Relaxed crystal structures

RbNb(PO4)2 (C2/m), relaxed in HSE06:
{"group": "C2/m", "cell": {"a": 8.748, "b": 5.231, "c": 8.623, "beta": 92.37}, "sites": [["Rb", "2a", 0, 0, 0], ["Nb", "2c", 0, 0, 0.5], ["P", "4i", 0.3516, 0, 0.6989], ["O", "4i", 0.2058, 0, 0.5889], ["O", "4i", 0.3185, 0, 0.8651], ["O", "8j", 0.0546, 0.2631, 0.3496]]}

Rb3CrNb4(PO4)8 (P1), relaxed in HSE06:
{"group": "P1", "cell": {"a": 9.925, "b": 10.399, "c": 9.753, "alpha": 73.72, "beta": 62.94, "gamma": 104.48}, "sites": [["Cr", "1a", 0.1301, 0.1941, -0.0364], ["Rb", "1a", 0.4953, -0.0167, 0.5], ["Rb", "1a", -0.0029, 0.5351, -0.0043], ["Rb", "1a", 0.5344, 0.5329, 0.4659], ["Nb", "1a", 0.25, -0.0085, 0.2506], ["Nb", "1a", 0.7326, 0.0012, 0.7332], ["Nb", "1a", 0.2679, 0.5, 0.2542], ["Nb", "1a", 0.7589, 0.4996, 0.7521], ["P", "1a", 0.5107, 0.3144, 0.2028], ["P", "1a", 0.4849, 0.6555, 0.8076], ["P", "1a", 0.0025, 0.3161, 0.6972], ["P", "1a", 1.0029, 0.6682, 0.3037], ["P", "1a", 0.5199, 0.8387, 0.1838], ["P", "1a", 0.487, 0.1802, 0.8082], ["P", "1a", -0.0018, 0.8347, 0.6936], ["P", "1a", 1.0073, 0.1841, 0.2803], ["O", "1a", 0.3794, 0.1551, 0.2692], ["O", "1a", 0.5788, 0.8213, 0.7573], ["O", "1a", 0.6247, 0.3141, 0.2602], ["O", "1a", 0.371, 0.6301, 0.7494], ["O", "1a", 0.6207, 0.6001, 0.7325], ["O", "1a", 0.4057, 0.398, 0.2684], ["O", "1a", 0.6048, 0.3929, 1.002], ["O", "1a", 0.3908, 0.57, 0.0075], ["O", "1a", 0.8877, 0.1863, 0.697], ["O", "1a", 0.1111, 0.8372, 0.2299], ["O", "1a", 0.0782, 0.2698, 0.7926], ["O", "1a", 0.8835, 0.6355, 0.2541], ["O", "1a", 0.1305, 0.602, 0.2409], ["O", "1a", 0.899, 0.3968, 0.7719], ["O", "1a", 0.1434, 0.4268, 0.5055], ["O", "1a", 0.9143, 0.6, 0.5035], ["O", "1a", 0.4245, 0.6722, 0.2297], ["O", "1a", 0.6257, 0.3377, 0.7345], ["O", "1a", 0.6202, 0.8527, 0.2575], ["O", "1a", 0.3464, 0.1949, 0.792], ["O", "1a", 0.5714, 0.0987, 0.7171], ["O", "1a", 0.3717, 0.882, 0.2749], ["O", "1a", 0.6056, 0.929, 0.9911], ["O", "1a", 0.4149, 0.0981, 0.0031], ["O", "1a", 0.887, 0.6638, 0.7656], ["O", "1a", 0.1093, 0.3201, 0.2844], ["O", "1a", 0.1259, 0.8533, 0.7337], ["O", "1a", 0.9639, 0.2308, 0.1494], ["O", "1a", 0.1313, 0.1183, 0.1919], ["O", "1a", 0.876, 0.9005, 0.7599], ["O", "1a", 0.0833, 0.9017, 0.4919], ["O", "1a", 0.8609, 0.074, 0.4628]]}

Rb3PdNb4(PO4)8 (P1), relaxed in HSE06:
{"group": "P1", "cell": {"a": 10.1, "b": 10.322, "c": 9.993, "alpha": 74.49, "beta": 61.29, "gamma": 104.26}, "sites": [["Pd", "1a", 0.1403, 0.1869, -0.0425], ["Rb", "1a", 0.4977, -0.0181, 0.5017], ["Rb", "1a", -0.0062, 0.5215, 0.0116], ["Rb", "1a", 0.5207, 0.5154, 0.4788], ["Nb", "1a", 0.25, -0.0067, 0.254], ["Nb", "1a", 0.7469, 0, 0.7463], ["Nb", "1a", 0.2567, 0.4991, 0.25], ["Nb", "1a", 0.7574, 0.498, 0.7555], ["P", "1a", 0.5052, 0.3155, 0.2006], ["P", "1a", 0.4914, 0.6592, 0.8103], ["P", "1a", 0.0138, 0.3303, 0.6884], ["P", "1a", 0.9993, 0.6724, 0.313], ["P", "1a", 0.515, 0.8286, 0.1852], ["P", "1a", 0.496, 0.1744, 0.8101], ["P", "1a", 0.0059, 0.8299, 0.6967], ["P", "1a", 0.9964, 0.1751, 0.3049], ["O", "1a", 0.4051, 0.1462, 0.2634], ["O", "1a", 0.5994, 0.8126, 0.7846], ["O", "1a", 0.6165, 0.3447, 0.2557], ["O", "1a", 0.4011, 0.6726, 0.7311], ["O", "1a", 0.6136, 0.5902, 0.7385], ["O", "1a", 0.3718, 0.376, 0.2669], ["O", "1a", 0.6017, 0.3921, 1.002], ["O", "1a", 0.3718, 0.5586, 0.007], ["O", "1a", 0.8952, 0.1896, 0.7036], ["O", "1a", 0.0945, 0.8434, 0.2466], ["O", "1a", 0.1059, 0.3007, 0.7622], ["O", "1a", 0.8787, 0.6296, 0.2719], ["O", "1a", 0.1396, 0.6207, 0.2364], ["O", "1a", 0.9031, 0.405, 0.77], ["O", "1a", 0.1382, 0.4385, 0.4941], ["O", "1a", 0.9153, 0.6009, 0.5097], ["O", "1a", 0.4382, 0.6693, 0.2031], ["O", "1a", 0.6363, 0.3304, 0.739], ["O", "1a", 0.5987, 0.8356, 0.271], ["O", "1a", 0.3776, 0.1871, 0.7645], ["O", "1a", 0.5873, 0.083, 0.7411], ["O", "1a", 0.3665, 0.8713, 0.26], ["O", "1a", 0.6286, 0.9348, 0.9892], ["O", "1a", 0.4038, 0.0982, 0.0067], ["O", "1a", 0.8748, 0.666, 0.7738], ["O", "1a", 0.0748, 0.329, 0.2957], ["O", "1a", 0.1185, 0.8371, 0.7505], ["O", "1a", 0.9352, 0.1851, 0.1947], ["O", "1a", 0.1357, 0.1209, 0.243], ["O", "1a", 0.9011, 0.9186, 0.7439], ["O", "1a", 0.1013, 0.894, 0.499], ["O", "1a", 0.8581, 0.0671, 0.4965]]}

Rb3LiNb4(PO4)8 (P1), relaxed in HSE06:
{"group": "P1", "cell": {"a": 10.148, "b": 10.247, "c": 10.157, "alpha": 77.34, "beta": 61.27, "gamma": 107.72}, "sites": [["Li", "1a", -0.1221, 0.1296, 0.0665], ["Rb", "1a", 0.4749, 0.0066, 0.5191], ["Rb", "1a", 0.0027, 0.5284, -0.0234], ["Rb", "1a", 0.5179, 0.4774, 0.4861], ["Nb", "1a", 0.2371, 0.001, 0.2314], ["Nb", "1a", 0.7443, 0, 0.7303], ["Nb", "1a", 0.2665, 0.5064, 0.2746], ["Nb", "1a", 0.7448, 0.4964, 0.7596], ["P", "1a", 0.5239, 0.335, 0.1781], ["P", "1a", 0.4636, 0.6374, 0.8484], ["P", "1a", 0.0023, 0.3344, 0.6955], ["P", "1a", 0.9706, 0.635, 0.3391], ["P", "1a", 0.5375, 0.8722, 0.1531], ["P", "1a", 0.477, 0.1549, 0.8152], ["P", "1a", 0.0264, 0.8601, 0.6537], ["P", "1a", 0.9853, 0.1772, 0.3101], ["O", "1a", 0.402, 0.1961, 0.1839], ["O", "1a", 0.6122, 0.8029, 0.7554], ["O", "1a", 0.581, 0.2965, 0.283], ["O", "1a", 0.3551, 0.6209, 0.7894], ["O", "1a", 0.5506, 0.535, 0.821], ["O", "1a", 0.4275, 0.428, 0.2306], ["O", "1a", 0.675, 0.4355, 0.991], ["O", "1a", 0.3671, 0.5997, 0.0375], ["O", "1a", 0.8768, 0.2005, 0.6979], ["O", "1a", 0.0653, 0.8068, 0.2902], ["O", "1a", 0.0161, 0.2828, 0.8345], ["O", "1a", 0.9082, 0.6028, 0.2398], ["O", "1a", 0.1009, 0.578, 0.3259], ["O", "1a", 0.9345, 0.4515, 0.7067], ["O", "1a", 0.1725, 0.4131, 0.5173], ["O", "1a", 0.8212, 0.5596, 0.5272], ["O", "1a", 0.4321, 0.6952, 0.2478], ["O", "1a", 0.6061, 0.2913, 0.8085], ["O", "1a", 0.6452, 0.9436, 0.2038], ["O", "1a", 0.4425, 0.2015, 0.6925], ["O", "1a", 0.5538, 0.0448, 0.7887], ["O", "1a", 0.4053, 0.9285, 0.1798], ["O", "1a", 0.6496, 0.9107, 0.9655], ["O", "1a", 0.3173, 0.0719, -0.0008], ["O", "1a", 0.8879, 0.702, 0.7021], ["O", "1a", 0.1075, 0.3216, 0.299], ["O", "1a", 0.0968, 0.8467, 0.7502], ["O", "1a", 0.9406, 0.2108, 0.1922], ["O", "1a", 0.0749, 0.0774, 0.2812], ["O", "1a", 0.9357, 0.9602, 0.6748], ["O", "1a", 0.1649, 0.9282, 0.4636], ["O", "1a", 0.8259, 0.0878, 0.4941]]}

Rb3PdNb4(PO4)8 (P1), relaxed in PBEsol:
{"group": "P1", "cell": {"a": 9.942, "b": 10.199, "c": 9.76, "alpha": 75.54, "beta": 63.07, "gamma": 105.62}, "sites": [["Pd", "1a", 0.1352, 0.2004, -0.036], ["Rb", "1a", 0.4971, -0.0175, 0.5], ["Rb", "1a", -0.0072, 0.5256, 0.0061], ["Rb", "1a", 0.5089, 0.515, 0.4889], ["Nb", "1a", 0.2444, -0.0066, 0.252], ["Nb", "1a", 0.7425, 0.0046, 0.7424], ["Nb", "1a", 0.2574, 0.5006, 0.2495], ["Nb", "1a", 0.7572, 0.4958, 0.7611], ["P", "1a", 0.5162, 0.3314, 0.1968], ["P", "1a", 0.4827, 0.6512, 0.8115], ["P", "1a", 0.0226, 0.3385, 0.6846], ["P", "1a", 0.9747, 0.6447, 0.3262], ["P", "1a", 0.5239, 0.8482, 0.179], ["P", "1a", 0.4764, 0.1608, 0.824], ["P", "1a", 0.0174, 0.8498, 0.6875], ["P", "1a", 0.9873, 0.1657, 0.3011], ["O", "1a", 0.4028, 0.1906, 0.1982], ["O", "1a", 0.5874, 0.8098, 0.7902], ["O", "1a", 0.5966, 0.2969, 0.2882], ["O", "1a", 0.3899, 0.6616, 0.7284], ["O", "1a", 0.6086, 0.5841, 0.7396], ["O", "1a", 0.4029, 0.4091, 0.2701], ["O", "1a", 0.6479, 0.4454, 1.0036], ["O", "1a", 0.3654, 0.5488, 0.0078], ["O", "1a", 0.9012, 0.1992, 0.6905], ["O", "1a", 0.0808, 0.8011, 0.3067], ["O", "1a", 0.1222, 0.3042, 0.7538], ["O", "1a", 0.867, 0.6455, 0.2602], ["O", "1a", 0.1056, 0.5869, 0.2369], ["O", "1a", 0.9125, 0.4104, 0.7771], ["O", "1a", 0.1448, 0.4533, 0.4926], ["O", "1a", 0.8707, 0.5385, 0.5218], ["O", "1a", 0.4175, 0.694, 0.1942], ["O", "1a", 0.5989, 0.299, 0.8179], ["O", "1a", 0.6206, 0.8346, 0.256], ["O", "1a", 0.3716, 0.2026, 0.7648], ["O", "1a", 0.5883, 0.0945, 0.7215], ["O", "1a", 0.3935, 0.9065, 0.2687], ["O", "1a", 0.6299, 0.9561, 0.9831], ["O", "1a", 0.3622, 0.0385, 0.0121], ["O", "1a", 0.9101, 0.6921, 0.7095], ["O", "1a", 0.0989, 0.3049, 0.3023], ["O", "1a", 0.1131, 0.8379, 0.7661], ["O", "1a", 0.9223, 0.206, 0.1919], ["O", "1a", 0.1022, 0.0902, 0.2206], ["O", "1a", 0.891, 0.9177, 0.7545], ["O", "1a", 0.133, 0.9523, 0.4909], ["O", "1a", 0.8498, 0.0564, 0.492]]}

Rb3BaNb4(PO4)8 (C2/m), relaxed in PBEsol:
{"group": "C2/m", "cell": {"a": 16.502, "b": 10.529, "c": 11.729, "beta": 132.37}, "sites": [["Rb", "2a", 0, 0, 0], ["Rb", "4f", 0.25, 0.25, 0.5], ["Ba", "2b", 0, 0.5, 0], ["Nb", "4h", 0, 0.2519, 0.5], ["Nb", "4i", 0.2301, 0, 0.9907], ["P", "4i", 0.172, 0, 0.6533], ["P", "4i", 0.3188, 0, 0.3565], ["P", "8j", 0.0758, 0.2651, 0.8578], ["O", "4i", 0.1633, 0, 0.7782], ["O", "4i", 0.2171, 0, 0.3304], ["O", "4i", 0.288, 0, 0.7221], ["O", "4i", 0.2943, 0, 0.2019], ["O", "8j", 0.0271, 0.296, 0.1756], ["O", "8j", 0.0593, 0.2563, 0.7102], ["O", "8j", 0.1067, 0.1191, 0.5511], ["O", "8j", 0.108, 0.3813, 0.5526], ["O", "8j", 0.1251, 0.1347, 0.9415], ["O", "8j", 0.1646, 0.3684, 0.9639]]}

Rb3CaNb4(PO4)8 (P1), relaxed in PBEsol:
{"group": "P1", "cell": {"a": 9.704, "b": 10.22, "c": 9.894, "alpha": 74.55, "beta": 62.85, "gamma": 104.29}, "sites": [["Ca", "1a", -0.0023, 0.0015, -0.0065], ["Rb", "1a", 0.5547, -0.0285, 0.4369], ["Rb", "1a", -0.0081, 0.5546, 0.0119], ["Rb", "1a", 0.4363, 0.4471, 0.5493], ["Nb", "1a", 0.2778, 0.0043, 0.281], ["Nb", "1a", 0.71, 0, 0.7157], ["Nb", "1a", 0.2438, 0.4985, 0.2403], ["Nb", "1a", 0.75, 0.5024, 0.7453], ["P", "1a", 0.5419, 0.3514, 0.1761], ["P", "1a", 0.451, 0.6515, 0.8109], ["P", "1a", -0.0051, 0.3086, 0.6747], ["P", "1a", 0.9896, 0.6955, 0.3202], ["P", "1a", 0.5422, 0.8308, 0.1477], ["P", "1a", 0.4441, 0.1601, 0.8481], ["P", "1a", -0.0031, 0.8467, 0.7014], ["P", "1a", 1.0005, 0.1652, 0.2866], ["O", "1a", 0.453, 0.1762, 0.254], ["O", "1a", 0.5716, 0.8232, 0.7154], ["O", "1a", 0.6249, 0.4032, 0.2586], ["O", "1a", 0.3519, 0.6131, 0.7368], ["O", "1a", 0.5697, 0.571, 0.8011], ["O", "1a", 0.4009, 0.4054, 0.1891], ["O", "1a", 0.671, 0.4051, 0.984], ["O", "1a", 0.3359, 0.6158, -0.0001], ["O", "1a", 0.844, 0.1832, 0.7013], ["O", "1a", 0.1034, 0.8263, 0.3268], ["O", "1a", 0.0452, 0.2472, 0.7911], ["O", "1a", 0.9586, 0.7545, 0.1862], ["O", "1a", 0.0847, 0.5924, 0.2893], ["O", "1a", 0.9319, 0.4327, 0.696], ["O", "1a", 0.1453, 0.3814, 0.4846], ["O", "1a", 0.826, 0.5997, 0.5029], ["O", "1a", 0.4194, 0.6615, 0.2309], ["O", "1a", 0.5891, 0.3199, 0.7674], ["O", "1a", 0.6955, 0.8622, 0.1585], ["O", "1a", 0.2971, 0.16, 0.833], ["O", "1a", 0.5309, 0.073, 0.7551], ["O", "1a", 0.4304, 0.9019, 0.2465], ["O", "1a", 0.594, 0.8987, 0.9624], ["O", "1a", 0.3827, 0.0843, 0.0362], ["O", "1a", 0.9061, 0.6849, 0.7272], ["O", "1a", 0.0805, 0.3365, 0.2349], ["O", "1a", 0.0184, 0.8509, 0.8414], ["O", "1a", 0.9596, 0.1248, 0.1698], ["O", "1a", 0.1274, 0.1056, 0.3045], ["O", "1a", 0.8878, 0.9299, 0.6832], ["O", "1a", 0.175, 0.9235, 0.5287], ["O", "1a", 0.8307, 0.0951, 0.466]]}

Rb3NaNb4(PO4)8 (P1), relaxed in HSE06:
{"group": "P1", "cell": {"a": 10.136, "b": 10.192, "c": 10.015, "alpha": 76.9, "beta": 61.99, "gamma": 107.03}, "sites": [["Na", "1a", 0.0905, 0.1285, -0.0592], ["Rb", "1a", 0.4991, -0.0066, 0.4933], ["Rb", "1a", -0.0071, 0.5242, 0.0024], ["Rb", "1a", 0.5189, 0.5185, 0.4784], ["Nb", "1a", 0.25, -0.0079, 0.2574], ["Nb", "1a", 0.7435, 0.0052, 0.7343], ["Nb", "1a", 0.2536, 0.499, 0.2468], ["Nb", "1a", 0.7506, 0.4974, 0.7535], ["P", "1a", 0.5197, 0.3452, 0.1827], ["P", "1a", 0.4775, 0.6455, 0.8164], ["P", "1a", 0.0161, 0.3457, 0.6739], ["P", "1a", 0.9798, 0.6434, 0.3263], ["P", "1a", 0.5322, 0.8516, 0.1626], ["P", "1a", 0.4672, 0.1523, 0.8305], ["P", "1a", 0.0167, 0.8523, 0.6789], ["P", "1a", 0.9852, 0.1513, 0.3122], ["O", "1a", 0.397, 0.197, 0.2022], ["O", "1a", 0.5966, 0.8023, 0.7874], ["O", "1a", 0.6029, 0.3193, 0.2665], ["O", "1a", 0.3881, 0.6602, 0.7369], ["O", "1a", 0.5896, 0.5683, 0.7501], ["O", "1a", 0.4147, 0.4283, 0.249], ["O", "1a", 0.6477, 0.447, 0.9906], ["O", "1a", 0.3569, 0.5491, 0.0095], ["O", "1a", 0.8893, 0.2075, 0.6825], ["O", "1a", 0.1035, 0.7907, 0.3085], ["O", "1a", 0.0944, 0.3036, 0.7575], ["O", "1a", 0.8913, 0.6666, 0.2487], ["O", "1a", 0.0879, 0.5651, 0.2518], ["O", "1a", 0.916, 0.4288, 0.7506], ["O", "1a", 0.1486, 0.453, 0.4842], ["O", "1a", 0.8566, 0.5409, 0.5184], ["O", "1a", 0.4051, 0.701, 0.1884], ["O", "1a", 0.5974, 0.295, 0.812], ["O", "1a", 0.6107, 0.8268, 0.2511], ["O", "1a", 0.3845, 0.1897, 0.7495], ["O", "1a", 0.5642, 0.0642, 0.7625], ["O", "1a", 0.4297, 0.9379, 0.2232], ["O", "1a", 0.6572, 0.9457, 0.9692], ["O", "1a", 0.3358, 0.0524, 0.0216], ["O", "1a", 0.8983, 0.6997, 0.6992], ["O", "1a", 0.1041, 0.2964, 0.3021], ["O", "1a", 0.0646, 0.831, 0.7968], ["O", "1a", 0.9555, 0.1848, 0.1801], ["O", "1a", 0.0716, 0.0474, 0.2985], ["O", "1a", 0.9213, 0.9493, 0.6937], ["O", "1a", 0.1714, 0.9325, 0.4931], ["O", "1a", 0.8235, 0.07, 0.4938]]}

Rb3AgNb4(PO4)8 (P1), relaxed in HSE06:
{"group": "P1", "cell": {"a": 10.108, "b": 10.263, "c": 10.155, "alpha": 76.74, "beta": 61.61, "gamma": 107.1}, "sites": [["Ag", "1a", 0.1118, 0.1651, -0.0555], ["Rb", "1a", 0.4908, -0.0086, 0.5039], ["Rb", "1a", 0.0017, 0.5221, -0.0064], ["Rb", "1a", 0.5434, 0.5351, 0.4526], ["Nb", "1a", 0.2532, -0.0077, 0.2568], ["Nb", "1a", 0.7462, 0.0046, 0.7394], ["Nb", "1a", 0.2544, 0.498, 0.2509], ["Nb", "1a", 0.7474, 0.5011, 0.7491], ["P", "1a", 0.5312, 0.348, 0.1699], ["P", "1a", 0.4673, 0.6478, 0.8295], ["P", "1a", 0.0224, 0.3513, 0.6677], ["P", "1a", 0.9764, 0.6439, 0.3317], ["P", "1a", 0.5322, 0.8516, 0.1657], ["P", "1a", 0.4692, 0.1489, 0.8319], ["P", "1a", 0.0168, 0.8503, 0.6785], ["P", "1a", 0.9874, 0.1501, 0.3162], ["O", "1a", 0.4019, 0.1974, 0.2], ["O", "1a", 0.597, 0.8022, 0.794], ["O", "1a", 0.5927, 0.3266, 0.2751], ["O", "1a", 0.404, 0.6661, 0.7256], ["O", "1a", 0.5608, 0.5498, 0.8026], ["O", "1a", 0.4403, 0.4483, 0.1976], ["O", "1a", 0.6775, 0.4294, 0.9807], ["O", "1a", 0.3235, 0.5692, 0.019], ["O", "1a", 0.8948, 0.2066, 0.6862], ["O", "1a", 0.1049, 0.7914, 0.3085], ["O", "1a", 0.0637, 0.3219, 0.7894], ["O", "1a", 0.9261, 0.6652, 0.2176], ["O", "1a", 0.0636, 0.5404, 0.3155], ["O", "1a", 0.9383, 0.4566, 0.6866], ["O", "1a", 0.182, 0.4291, 0.4852], ["O", "1a", 0.8206, 0.5678, 0.5169], ["O", "1a", 0.4006, 0.7002, 0.1973], ["O", "1a", 0.6012, 0.298, 0.8016], ["O", "1a", 0.6201, 0.8277, 0.2424], ["O", "1a", 0.3731, 0.1769, 0.7639], ["O", "1a", 0.5699, 0.0669, 0.7565], ["O", "1a", 0.4295, 0.9351, 0.234], ["O", "1a", 0.6499, 0.9468, 0.9728], ["O", "1a", 0.3494, 0.0503, 0.0226], ["O", "1a", 0.8899, 0.7025, 0.6997], ["O", "1a", 0.1116, 0.2955, 0.2995], ["O", "1a", 0.0751, 0.8213, 0.7845], ["O", "1a", 0.9451, 0.1841, 0.1951], ["O", "1a", 0.0768, 0.0497, 0.2895], ["O", "1a", 0.9221, 0.9476, 0.7067], ["O", "1a", 0.1665, 0.9356, 0.4906], ["O", "1a", 0.8309, 0.0661, 0.5006]]}

Rb3NaNb4(PO4)8 (P1), no spin, relaxed in HSE06:
{"group": "P1", "cell": {"a": 10.034, "b": 10.225, "c": 10.084, "alpha": 76.16, "beta": 62, "gamma": 106.51}, "sites": [["Na", "1a", 0.0787, 0.1348, -0.0365], ["Rb", "1a", 0.4991, -0.0049, 0.4941], ["Rb", "1a", 0.0024, 0.5201, -0.007], ["Rb", "1a", 0.5269, 0.522, 0.4679], ["Nb", "1a", 0.2492, -0.0039, 0.2493], ["Nb", "1a", 0.7435, 0.0045, 0.7392], ["Nb", "1a", 0.2533, 0.4989, 0.251], ["Nb", "1a", 0.7498, 0.4997, 0.7527], ["P", "1a", 0.5275, 0.3439, 0.173], ["P", "1a", 0.467, 0.6475, 0.8289], ["P", "1a", 0.0234, 0.3454, 0.6699], ["P", "1a", 0.9704, 0.6448, 0.3323], ["P", "1a", 0.5271, 0.8535, 0.1672], ["P", "1a", 0.4733, 0.1547, 0.8244], ["P", "1a", 0.0172, 0.8531, 0.6765], ["P", "1a", 0.9854, 0.1565, 0.3101], ["O", "1a", 0.4012, 0.1989, 0.1921], ["O", "1a", 0.5922, 0.8033, 0.7945], ["O", "1a", 0.5788, 0.3134, 0.2875], ["O", "1a", 0.4065, 0.6631, 0.7207], ["O", "1a", 0.5632, 0.5505, 0.8074], ["O", "1a", 0.439, 0.4475, 0.1973], ["O", "1a", 0.6806, 0.428, 0.9859], ["O", "1a", 0.3207, 0.5701, 0.0179], ["O", "1a", 0.8956, 0.206, 0.682], ["O", "1a", 0.0965, 0.7961, 0.3046], ["O", "1a", 0.0658, 0.3053, 0.7906], ["O", "1a", 0.913, 0.6616, 0.2221], ["O", "1a", 0.0644, 0.5456, 0.3125], ["O", "1a", 0.9398, 0.4521, 0.6947], ["O", "1a", 0.182, 0.4283, 0.486], ["O", "1a", 0.8202, 0.5675, 0.52], ["O", "1a", 0.4011, 0.7001, 0.1976], ["O", "1a", 0.6044, 0.298, 0.8037], ["O", "1a", 0.6241, 0.8349, 0.237], ["O", "1a", 0.3742, 0.19, 0.7625], ["O", "1a", 0.5768, 0.077, 0.7394], ["O", "1a", 0.4153, 0.9281, 0.246], ["O", "1a", 0.6377, 0.9531, 0.9746], ["O", "1a", 0.3558, 0.0462, 0.0143], ["O", "1a", 0.8934, 0.7009, 0.7029], ["O", "1a", 0.1093, 0.2974, 0.2995], ["O", "1a", 0.1019, 0.8315, 0.7597], ["O", "1a", 0.9231, 0.196, 0.2069], ["O", "1a", 0.0861, 0.0684, 0.2494], ["O", "1a", 0.9091, 0.9368, 0.7319], ["O", "1a", 0.1458, 0.9479, 0.4837], ["O", "1a", 0.8431, 0.0568, 0.4996]]}

Rb3PbNb4(PO4)8 (Cm), relaxed in HSE06:
{"group": "Cm", "cell": {"a": 16.861, "b": 10.42, "c": 11.857, "beta": 132.22}, "sites": [["Rb", "2a", 0, 0, 0], ["Rb", "4b", 0.237, 0.264, 0.4673], ["Pb", "2a", 0.469, 0, 0.9422], ["Nb", "2a", 0.2182, 0, 0.9821], ["Nb", "2a", 0.7676, 0, 0.004], ["Nb", "4b", 0.0048, 0.2539, 0.4945], ["P", "2a", 0.1724, 0, 0.6557], ["P", "2a", 0.3219, 0, 0.354], ["P", "2a", 0.6853, 0, 0.6456], ["P", "2a", 0.8341, 0, 0.3492], ["P", "4b", 0.0712, 0.2718, 0.8426], ["P", "4b", 0.4187, 0.2331, 0.1322], ["O", "2a", 0.1624, 0, 0.7749], ["O", "2a", 0.239, 0, 0.3638], ["O", "2a", 0.2731, 0, 0.1879], ["O", "2a", 0.2858, 0, 0.7233], ["O", "2a", 0.7102, 0, 0.7972], ["O", "2a", 0.7318, 0, 0.3133], ["O", "2a", 0.7823, 0, 0.667], ["O", "2a", 0.8225, 0, 0.208], ["O", "4b", 0.0099, 0.2966, 0.143], ["O", "4b", 0.0546, 0.2619, 0.6966], ["O", "4b", 0.1045, 0.1389, 0.9159], ["O", "4b", 0.1114, 0.1198, 0.5546], ["O", "4b", 0.1125, 0.3819, 0.5545], ["O", "4b", 0.1658, 0.3665, 0.95], ["O", "4b", 0.3278, 0.1367, 0.0409], ["O", "4b", 0.3716, 0.3684, 0.059], ["O", "4b", 0.3973, 0.1183, 0.4318], ["O", "4b", 0.4042, 0.3809, 0.4436], ["O", "4b", 0.4554, 0.2453, 0.2936], ["O", "4b", 0.4735, 0.1768, 0.8074]]}

Rb3KNb4(PO4)8 (P-1), relaxed in HSE06:
{"group": "P-1", "cell": {"a": 10.028, "b": 10.034, "c": 10.175, "alpha": 103.87, "beta": 106.82, "gamma": 117.56}, "sites": [["Rb", "1a", 0, 0, 0], ["Rb", "1b", 0, 0, 0.5], ["Rb", "1e", 0.5, 0.5, 0], ["K", "1h", 0.5, 0.5, 0.5], ["Nb", "2i", 0.2481, 0.7525, 0.5008], ["Nb", "2i", 0.25, 0.7501, 0], ["P", "2i", 0.0247, 0.3253, 0.3515], ["P", "2i", 0.0296, 0.3281, 0.8515], ["P", "2i", 0.4739, 0.1717, 0.1515], ["P", "2i", 0.4801, 0.18, 0.6492], ["O", "2i", 0.062, 0.6993, 0.0478], ["O", "2i", 0.0794, 0.7488, 0.5669], ["O", "2i", 0.0845, 0.2157, 0.8224], ["O", "2i", 0.0973, 0.6928, 0.2964], ["O", "2i", 0.1047, 0.697, 0.7959], ["O", "2i", 0.1149, 0.2494, 0.322], ["O", "2i", 0.1467, 0.5174, 0.4545], ["O", "2i", 0.1794, 0.516, 0.9352], ["O", "2i", 0.3213, 0.9846, 0.0652], ["O", "2i", 0.3489, 0.9882, 0.5472], ["O", "2i", 0.3941, 0.803, 0.2045], ["O", "2i", 0.3987, 0.8137, 0.7054], ["O", "2i", 0.3998, 0.2666, 0.6809], ["O", "2i", 0.4159, 0.7546, 0.4351], ["O", "2i", 0.4238, 0.2871, 0.1884], ["O", "2i", 0.4376, 0.8, 0.9517]]}

Rb3SrNb4(PO4)8 (C2/m), relaxed in HSE06:
{"group": "C2/m", "cell": {"a": 16.812, "b": 10.414, "c": 12.045, "beta": 133.44}, "sites": [["Rb", "2a", 0, 0, 0], ["Rb", "4f", 0.25, 0.25, 0.5], ["Sr", "2b", 0, 0.5, 0], ["Nb", "4h", 0, 0.2517, 0.5], ["Nb", "4i", 0.2209, 0, 0.9901], ["P", "4i", 0.1755, 0, 0.6705], ["P", "4i", 0.3144, 0, 0.3525], ["P", "8j", 0.0749, 0.2727, 0.8516], ["O", "4i", 0.1625, 0, 0.7862], ["O", "4i", 0.2238, 0, 0.3476], ["O", "4i", 0.2707, 0, 0.1895], ["O", "4i", 0.2921, 0, 0.7478], ["O", "8j", 0.0173, 0.3197, 0.1669], ["O", "8j", 0.0448, 0.2568, 0.698], ["O", "8j", 0.1114, 0.1192, 0.5681], ["O", "8j", 0.1112, 0.381, 0.5668], ["O", "8j", 0.1149, 0.1387, 0.9287], ["O", "8j", 0.1726, 0.3662, 0.9501]]}

Rb3SrNb4(PO4)8 (Cm), relaxed in HSE06:
{"group": "Cm", "cell": {"a": 16.79, "b": 10.416, "c": 11.976, "beta": 133.15}, "sites": [["Rb", "2a", 0, 0, 0], ["Rb", "4b", 0.2378, 0.249, 0.4831], ["Sr", "2a", 0.4848, 0, 0.9897], ["Nb", "2a", 0.213, 0, 0.9776], ["Nb", "2a", 0.7713, 0, -0.002], ["Nb", "4b", -0.0113, 0.2516, 0.4883], ["P", "2a", 0.1612, 0, 0.6539], ["P", "2a", 0.3067, 0, 0.3415], ["P", "2a", 0.6742, 0, 0.6321], ["P", "2a", 0.8134, 0, 0.3177], ["P", "4b", 0.0672, 0.2738, 0.8432], ["P", "4b", 0.4174, 0.2289, 0.1378], ["O", "2a", 0.1459, 0, 0.7667], ["O", "2a", 0.2132, 0, 0.3305], ["O", "2a", 0.2727, 0, 0.1856], ["O", "2a", 0.2767, 0, 0.7277], ["O", "2a", 0.7262, 0, 0.7998], ["O", "2a", 0.6981, 0, 0.244], ["O", "2a", 0.7575, 0, 0.6226], ["O", "2a", 0.8252, 0, 0.2005], ["O", "4b", 0.0148, 0.312, 0.1654], ["O", "4b", 0.0344, 0.2544, 0.6864], ["O", "4b", 0.1042, 0.1425, 0.9213], ["O", "4b", 0.0964, 0.1191, 0.5493], ["O", "4b", 0.0983, 0.3813, 0.5554], ["O", "4b", 0.1667, 0.3668, 0.9346], ["O", "4b", 0.322, 0.1373, 0.0321], ["O", "4b", 0.38, 0.366, 0.0658], ["O", "4b", 0.3812, 0.1188, 0.4283], ["O", "4b", 0.3788, 0.3809, 0.4209], ["O", "4b", 0.4421, 0.2412, 0.2894], ["O", "4b", 0.478, 0.1698, 0.8264]]}
